Relaxed structures from a DFT study of MoSi2 (I4/mmm); C11b structure, in tension along [001]

They can include metastable forms, forms that only their symmetry keeps from distorting, and reference structures, such as a clean host or a free molecule. Many lattices were held, and may come from another functional.

The crystal (MoSi2), relaxed in r2SCAN with its tensile strain held at 1% and its other strains free:
{"group": "I4/mmm", "cell": {"a": 3.197, "c": 7.896}, "sites": [["Mo", "2a", 0, 0, 0], ["Si", "4e", 0, 0, 0.3355]]}

The crystal (MoSi2), relaxed in r2SCAN with its tensile strain held at 2.5% and its other strains free:
{"group": "I4/mmm", "cell": {"a": 3.188, "c": 8.013}, "sites": [["Mo", "2a", 0, 0, 0], ["Si", "4e", 0, 0, 0.3359]]}

The crystal (MoSi2), relaxed in r2SCAN with its tensile strain held at 5% and its other strains free:
{"group": "I4/mmm", "cell": {"a": 3.176, "c": 8.208}, "sites": [["Mo", "2a", 0, 0, 0], ["Si", "4e", 0, 0, 0.3368]]}

The crystal (MoSi2), relaxed in r2SCAN with its tensile strain held at 7.5% and its other strains free:
{"group": "I4/mmm", "cell": {"a": 3.164, "c": 8.404}, "sites": [["Mo", "2a", 0, 0, 0], ["Si", "4e", 0, 0, 0.3381]]}

The crystal (MoSi2), relaxed in r2SCAN with its tensile strain held at 10% and its other strains free:
{"group": "I4/mmm", "cell": {"a": 3.152, "c": 8.599}, "sites": [["Mo", "2a", 0, 0, 0], ["Si", "4e", 0, 0, 0.3397]]}

The crystal (MoSi2), relaxed in r2SCAN with its tensile strain held at 12.5% and its other strains free:
{"group": "I4/mmm", "cell": {"a": 3.14, "c": 8.795}, "sites": [["Mo", "2a", 0, 0, 0], ["Si", "4e", 0, 0, 0.3417]]}

The crystal (MoSi2), relaxed in r2SCAN with its tensile strain held at 15% and its other strains free:
{"group": "I4/mmm", "cell": {"a": 3.131, "c": 8.99}, "sites": [["Mo", "2a", 0, 0, 0], ["Si", "4e", 0, 0, 0.3438]]}

The crystal (MoSi2), relaxed in r2SCAN with its tensile strain held at 20% and its other strains free:
{"group": "I4/mmm", "cell": {"a": 3.114, "c": 9.381}, "sites": [["Mo", "2a", 0, 0, 0], ["Si", "4e", 0, 0, 0.349]]}

The crystal (MoSi2), relaxed in r2SCAN with its tensile strain held at 22.5% and its other strains free:
{"group": "I4/mmm", "cell": {"a": 3.108, "c": 9.576}, "sites": [["Mo", "2a", 0, 0, 0], ["Si", "4e", 0, 0, 0.3523]]}

The crystal (MoSi2), relaxed in r2SCAN with its tensile strain held at 17.5% and its other strains free:
{"group": "I4/mmm", "cell": {"a": 3.122, "c": 9.186}, "sites": [["Mo", "2a", 0, 0, 0], ["Si", "4e", 0, 0, 0.3463]]}

The crystal (MoSi2), relaxed in PBEsol with its tensile strain held at 1% and its other strains free:
{"group": "I4/mmm", "cell": {"a": 3.186, "c": 7.902}, "sites": [["Mo", "2a", 0, 0, 0], ["Si", "4e", 0, 0, 0.3353]]}

The crystal (MoSi2), relaxed in PBEsol with its tensile strain held at 2.5% and its other strains free:
{"group": "I4/mmm", "cell": {"a": 3.178, "c": 8.019}, "sites": [["Mo", "2a", 0, 0, 0], ["Si", "4e", 0, 0, 0.3356]]}

The crystal (MoSi2), relaxed in PBEsol with its tensile strain held at 5% and its other strains free:
{"group": "I4/mmm", "cell": {"a": 3.165, "c": 8.215}, "sites": [["Mo", "2a", 0, 0, 0], ["Si", "4e", 0, 0, 0.3365]]}

The crystal (MoSi2), relaxed in PBEsol with its tensile strain held at 7.5% and its other strains free:
{"group": "I4/mmm", "cell": {"a": 3.151, "c": 8.41}, "sites": [["Mo", "2a", 0, 0, 0], ["Si", "4e", 0, 0, 0.3377]]}

The crystal (MoSi2), relaxed in PBEsol with its tensile strain held at 10% and its other strains free:
{"group": "I4/mmm", "cell": {"a": 3.138, "c": 8.606}, "sites": [["Mo", "2a", 0, 0, 0], ["Si", "4e", 0, 0, 0.3392]]}

The crystal (MoSi2), relaxed in PBEsol with its tensile strain held at 12.5% and its other strains free:
{"group": "I4/mmm", "cell": {"a": 3.126, "c": 8.801}, "sites": [["Mo", "2a", 0, 0, 0], ["Si", "4e", 0, 0, 0.341]]}

The crystal (MoSi2), relaxed in PBEsol with its tensile strain held at 15% and its other strains free:
{"group": "I4/mmm", "cell": {"a": 3.115, "c": 8.997}, "sites": [["Mo", "2a", 0, 0, 0], ["Si", "4e", 0, 0, 0.3431]]}

The crystal (MoSi2), relaxed in PBEsol with its tensile strain held at 20% and its other strains free:
{"group": "I4/mmm", "cell": {"a": 3.093, "c": 9.388}, "sites": [["Mo", "2a", 0, 0, 0], ["Si", "4e", 0, 0, 0.3477]]}

The crystal (MoSi2), relaxed in PBEsol with its tensile strain held at 22.5% and its other strains free:
{"group": "I4/mmm", "cell": {"a": 3.081, "c": 9.584}, "sites": [["Mo", "2a", 0, 0, 0], ["Si", "4e", 0, 0, 0.3498]]}

The crystal (MoSi2), relaxed in PBEsol with its tensile strain held at 17.5% and its other strains free:
{"group": "I4/mmm", "cell": {"a": 3.103, "c": 9.193}, "sites": [["Mo", "2a", 0, 0, 0], ["Si", "4e", 0, 0, 0.3452]]}

The crystal (MoSi2), relaxed in RPBE with its tensile strain held at 1% and its other strains free:
{"group": "I4/mmm", "cell": {"a": 3.224, "c": 7.978}, "sites": [["Mo", "2a", 0, 0, 0], ["Si", "4e", 0, 0, 0.3353]]}

The crystal (MoSi2), relaxed in RPBE with its tensile strain held at 2.5% and its other strains free:
{"group": "I4/mmm", "cell": {"a": 3.216, "c": 8.096}, "sites": [["Mo", "2a", 0, 0, 0], ["Si", "4e", 0, 0, 0.3356]]}

The crystal (MoSi2), relaxed in RPBE with its tensile strain held at 5% and its other strains free:
{"group": "I4/mmm", "cell": {"a": 3.203, "c": 8.294}, "sites": [["Mo", "2a", 0, 0, 0], ["Si", "4e", 0, 0, 0.3365]]}

The crystal (MoSi2), relaxed in RPBE with its tensile strain held at 7.5% and its other strains free:
{"group": "I4/mmm", "cell": {"a": 3.191, "c": 8.491}, "sites": [["Mo", "2a", 0, 0, 0], ["Si", "4e", 0, 0, 0.3376]]}

The crystal (MoSi2), relaxed in RPBE with its tensile strain held at 10% and its other strains free:
{"group": "I4/mmm", "cell": {"a": 3.178, "c": 8.689}, "sites": [["Mo", "2a", 0, 0, 0], ["Si", "4e", 0, 0, 0.3391]]}

The crystal (MoSi2), relaxed in RPBE with its tensile strain held at 12.5% and its other strains free:
{"group": "I4/mmm", "cell": {"a": 3.166, "c": 8.886}, "sites": [["Mo", "2a", 0, 0, 0], ["Si", "4e", 0, 0, 0.341]]}

The crystal (MoSi2), relaxed in RPBE with its tensile strain held at 15% and its other strains free:
{"group": "I4/mmm", "cell": {"a": 3.156, "c": 9.084}, "sites": [["Mo", "2a", 0, 0, 0], ["Si", "4e", 0, 0, 0.3431]]}

The crystal (MoSi2), relaxed in RPBE with its tensile strain held at 20% and its other strains free:
{"group": "I4/mmm", "cell": {"a": 3.136, "c": 9.479}, "sites": [["Mo", "2a", 0, 0, 0], ["Si", "4e", 0, 0, 0.3479]]}

The crystal (MoSi2), relaxed in RPBE with its tensile strain held at 22.5% and its other strains free:
{"group": "I4/mmm", "cell": {"a": 3.126, "c": 9.676}, "sites": [["Mo", "2a", 0, 0, 0], ["Si", "4e", 0, 0, 0.3504]]}

The crystal (MoSi2), relaxed in RPBE with its tensile strain held at 17.5% and its other strains free:
{"group": "I4/mmm", "cell": {"a": 3.145, "c": 9.281}, "sites": [["Mo", "2a", 0, 0, 0], ["Si", "4e", 0, 0, 0.3453]]}
